Relaxed surfaces of KLaSb2Cu2S6 (Pmn21)

Miller indices refer to the conventional cell with roughly a = 8.2 Å, b = 8.2 Å, c = 8.3 Å. A slab's termination, or an adsorbate's site, needn't be the most stable one. Unless it was free, the lattice is the bulk crystal's, which may come from another functional.

A (110) slab (8 Cu, 4 K, 4 La, 24 S and 8 Sb atoms), relaxed in r2SCAN+rVV10 with the first 18 atoms held:
48
Lattice="8.326 0 0 0 11.5696 0 0 0 27.013" pbc="T T F"
La 5.417 3.296 11.619
K 4.01 9.088 11.612
Cu 7.521 0.231 11.971
Sb 1.224 2.732 12.181
Cu 3.358 5.655 12.33
Sb 0.272 8.408 12.288
S 1.177 10.681 12.559
S 7.989 4.483 12.947
S 2.2 7.284 13.408
S 6.363 1.301 13.605
S 3.826 4.102 14.066
S 5.34 9.473 14.454
Sb 4.435 0.177 14.724
Cu 7.521 2.93 14.683
Sb 5.387 5.853 14.832
Cu 3.358 8.354 15.042
La 1.254 5.289 15.394
K 8.173 11.067 15.401
S 6.44 7.158 7.745
S 3.408 9.897 8.263
S 5.298 3.75 8.604
Sb 5.015 0.007 8.736
Sb 4.597 6.134 8.855
K 8.211 5.065 9.036
Cu 7.242 8.452 9.333
Cu 3.469 2.905 9.511
La 1.208 10.945 9.737
S 1.08 8.066 10.032
S 6.595 10.353 10.261
S 8.03 1.938 10.414
S 3.645 0.935 10.598
S 2.321 4.363 10.726
S 5.364 6.221 11.244
S 1.201 2.364 15.769
S 6.484 4.222 16.287
S 7.808 7.65 16.415
S 3.867 6.647 16.599
S 2.432 9.802 16.752
S 5.243 0.518 16.981
La 5.371 9.209 17.276
Cu 7.632 5.68 17.501
Cu 3.079 0.133 17.68
K 4.048 3.52 17.977
Sb 0.434 2.451 18.158
Sb 0.852 8.578 18.277
S 1.135 4.835 18.409
S 7.571 10.258 18.75
S 2.277 1.427 19.268

A (110) slab with CO added as an adsorbate (1 C, 8 Cu, 4 K, 4 La, 1 O, 24 S and 8 Sb atoms), relaxed in r2SCAN+rVV10 with the first 24 atoms held:
50
Lattice="8.326 0 0 0 11.5696 0 0 0 27.013" pbc="T T F"
S 6.44 7.158 6.495
S 3.408 9.897 7.013
S 5.298 3.75 7.354
Sb 5.015 0.007 7.486
Sb 4.597 6.134 7.605
K 8.211 5.065 7.786
Cu 7.242 8.452 8.083
Cu 3.469 2.905 8.261
La 1.208 10.945 8.487
S 1.08 8.066 8.782
S 6.595 10.353 9.011
S 8.03 1.938 9.164
S 3.645 0.935 9.348
S 2.321 4.363 9.476
S 5.364 6.221 9.994
La 5.417 3.296 10.369
K 4.01 9.088 10.362
Cu 7.521 0.231 10.721
Sb 1.224 2.732 10.931
Sb 0.272 8.408 11.038
Cu 3.358 5.655 11.08
S 1.177 10.681 11.309
S 7.989 4.483 11.697
S 2.2 7.284 12.158
S 6.363 1.286 12.327
S 3.835 4.087 12.791
S 5.168 9.537 13.176
Sb 4.336 0.297 13.382
Cu 7.591 2.878 13.407
Sb 5.438 5.793 13.581
Cu 3.21 8.376 13.851
La 1.309 5.22 14.172
K 8.208 11.062 14.213
S 1.245 2.292 14.508
S 6.623 4.238 15.034
S 7.858 7.586 15.109
S 3.894 6.622 15.315
S 5.187 0.543 15.648
S 2.412 9.775 15.576
La 5.352 9.202 15.952
Cu 3.075 0.138 16.42
Cu 7.422 5.778 16.593
K 4.147 3.503 16.723
Sb 0.463 2.447 16.885
Sb 0.8 8.542 17.034
S 1.176 4.842 17.054
S 7.525 10.245 17.449
S 2.298 1.449 18.016
C 6.35 6.092 18.01
O 5.672 6.212 18.92

A (110) slab with CO added as an adsorbate (1 C, 8 Cu, 4 K, 4 La, 1 O, 24 S and 8 Sb atoms), relaxed in r2SCAN+rVV10 with the first 24 atoms held:
50
Lattice="8.326 0 0 0 11.5696 0 0 0 27.013" pbc="T T F"
S 6.44 7.158 6.495
S 3.408 9.897 7.013
S 5.298 3.75 7.354
Sb 5.015 0.007 7.486
Sb 4.597 6.134 7.605
K 8.211 5.065 7.786
Cu 7.242 8.452 8.083
Cu 3.469 2.905 8.261
La 1.208 10.945 8.487
S 1.08 8.066 8.782
S 6.595 10.353 9.011
S 8.03 1.938 9.164
S 3.645 0.935 9.348
S 2.321 4.363 9.476
S 5.364 6.221 9.994
La 5.417 3.296 10.369
K 4.01 9.088 10.362
Cu 7.521 0.231 10.721
Sb 1.224 2.732 10.931
Sb 0.272 8.408 11.038
Cu 3.358 5.655 11.08
S 1.177 10.681 11.309
S 7.989 4.483 11.697
S 2.2 7.284 12.158
S 6.329 1.278 12.329
S 3.822 4.053 12.732
S 5.187 9.522 13.165
Sb 4.306 0.268 13.394
Cu 7.541 2.912 13.43
Sb 5.47 5.669 13.664
Cu 3.241 8.354 13.851
La 1.493 5.172 14.093
K 8.144 11.065 14.186
S 1.228 2.269 14.448
S 6.371 3.976 15.126
S 7.835 7.554 15.105
S 3.887 6.601 15.325
S 2.363 9.839 15.472
S 5.147 0.495 15.661
La 5.371 9.16 15.949
Cu 7.629 5.536 16.05
Sb 0.444 2.374 16.81
Sb 0.854 8.539 16.957
Cu 3.342 11.323 17.02
K 4.089 3.473 17.067
S 1.144 4.749 17.054
S 7.551 10.204 17.439
S 2.194 1.353 18.086
C 4.027 10.501 18.527
O 4.187 10.314 19.641

A (110) slab (8 Cu, 4 K, 4 La, 24 S and 8 Sb atoms), relaxed in r2SCAN+rVV10 with the first 24 atoms held:
48
Lattice="8.326 0 0 0 11.5696 0 0 0 27.013" pbc="T T F"
S 6.44 7.158 6.495
S 3.408 9.897 7.013
S 5.298 3.75 7.354
Sb 5.015 0.007 7.486
Sb 4.597 6.134 7.605
K 8.211 5.065 7.786
Cu 7.242 8.452 8.083
Cu 3.469 2.905 8.261
La 1.208 10.945 8.487
S 1.08 8.066 8.782
S 6.595 10.353 9.011
S 8.03 1.938 9.164
S 3.645 0.935 9.348
S 2.321 4.363 9.476
S 5.364 6.221 9.994
La 5.417 3.296 10.369
K 4.01 9.088 10.362
Cu 7.521 0.231 10.721
Sb 1.224 2.732 10.931
Sb 0.272 8.408 11.038
Cu 3.358 5.655 11.08
S 1.177 10.681 11.309
S 7.989 4.483 11.697
S 2.2 7.284 12.158
S 6.355 1.284 12.329
S 3.814 4.054 12.733
S 5.121 9.551 13.191
Sb 4.306 0.323 13.372
Cu 7.543 2.928 13.441
Sb 5.462 5.679 13.672
Cu 3.185 8.364 13.868
La 1.492 5.177 14.103
K 8.164 11.058 14.21
S 1.21 2.285 14.488
S 6.356 3.981 15.13
S 7.742 7.602 15.138
S 3.878 6.61 15.325
S 2.339 9.741 15.587
S 5.106 0.567 15.658
Cu 7.6 5.562 16.037
La 5.284 9.247 15.966
Cu 3.006 0.12 16.404
Sb 0.424 2.416 16.867
K 4.08 3.546 17.114
S 1.118 4.802 17.06
Sb 0.708 8.528 17.052
S 7.472 10.277 17.451
S 2.207 1.366 18.044

A (110) slab (8 Cu, 4 K, 4 La, 24 S and 8 Sb atoms), relaxed in HSE06+D4 with the first 24 atoms held:
48
Lattice="8.326 0 0 0 11.5696 0 0 0 27.013" pbc="T T F"
S 6.44 7.158 6.495
S 3.408 9.897 7.013
S 5.298 3.75 7.354
Sb 5.015 0.007 7.486
Sb 4.597 6.134 7.605
K 8.211 5.065 7.786
Cu 7.242 8.452 8.083
Cu 3.469 2.905 8.261
La 1.208 10.945 8.487
S 1.08 8.066 8.782
S 6.595 10.353 9.011
S 8.03 1.938 9.164
S 3.645 0.935 9.348
S 2.321 4.363 9.476
S 5.364 6.221 9.994
La 5.417 3.296 10.369
K 4.01 9.088 10.362
Cu 7.521 0.231 10.721
Sb 1.224 2.732 10.931
Sb 0.272 8.408 11.038
Cu 3.358 5.655 11.08
S 1.177 10.681 11.309
S 7.989 4.483 11.697
S 2.2 7.284 12.158
S 6.337 1.312 12.319
S 3.833 4.031 12.737
S 5.176 9.587 13.128
Sb 4.335 0.326 13.351
Cu 7.525 2.944 13.475
Sb 5.467 5.661 13.64
Cu 3.193 8.434 13.811
La 1.525 5.177 14.074
K 8.209 11.109 14.186
S 1.244 2.316 14.466
S 7.787 7.626 15.017
S 6.332 4.015 15.15
S 3.906 6.634 15.269
S 5.153 0.543 15.617
S 2.38 9.787 15.55
La 5.33 9.238 15.875
Cu 7.597 5.616 16.02
Cu 3.028 0.181 16.429
Sb 0.439 2.494 16.808
Sb 0.761 8.512 16.924
S 1.17 4.855 16.984
K 4.116 3.578 17.177
S 7.498 10.213 17.386
S 2.177 1.446 18.035

A (110) slab with CO added as an adsorbate (1 C, 8 Cu, 4 K, 4 La, 1 O, 24 S and 8 Sb atoms), relaxed in HSE06+D4 with the first 24 atoms held:
50
Lattice="8.326 0 0 0 11.5696 0 0 0 27.013" pbc="T T F"
S 6.44 7.158 6.495
S 3.408 9.897 7.013
S 5.298 3.75 7.354
Sb 5.015 0.007 7.486
Sb 4.597 6.134 7.605
K 8.211 5.065 7.786
Cu 7.242 8.452 8.083
Cu 3.469 2.905 8.261
La 1.208 10.945 8.487
S 1.08 8.066 8.782
S 6.595 10.353 9.011
S 8.03 1.938 9.164
S 3.645 0.935 9.348
S 2.321 4.363 9.476
S 5.364 6.221 9.994
La 5.417 3.296 10.369
K 4.01 9.088 10.362
Cu 7.521 0.231 10.721
Sb 1.224 2.732 10.931
Sb 0.272 8.408 11.038
Cu 3.358 5.655 11.08
S 1.177 10.681 11.309
S 7.989 4.483 11.697
S 2.2 7.284 12.158
S 6.336 1.308 12.315
S 3.862 4.077 12.796
S 5.224 9.57 13.113
Sb 4.353 0.294 13.353
Cu 7.568 2.886 13.436
Sb 5.463 5.781 13.558
Cu 3.227 8.43 13.798
La 1.34 5.219 14.128
K 8.255 11.113 14.191
S 1.279 2.322 14.482
S 6.613 4.264 15.048
S 7.893 7.615 14.997
S 3.939 6.646 15.271
S 2.45 9.804 15.545
S 5.204 0.527 15.603
La 5.395 9.206 15.859
Cu 3.071 0.184 16.449
Cu 7.465 5.838 16.539
Sb 0.482 2.52 16.825
K 4.193 3.498 16.766
Sb 0.838 8.532 16.918
S 1.232 4.883 16.983
S 7.556 10.214 17.367
S 2.265 1.519 18.019
C 6.467 6.196 18.038
O 5.87 6.326 18.989
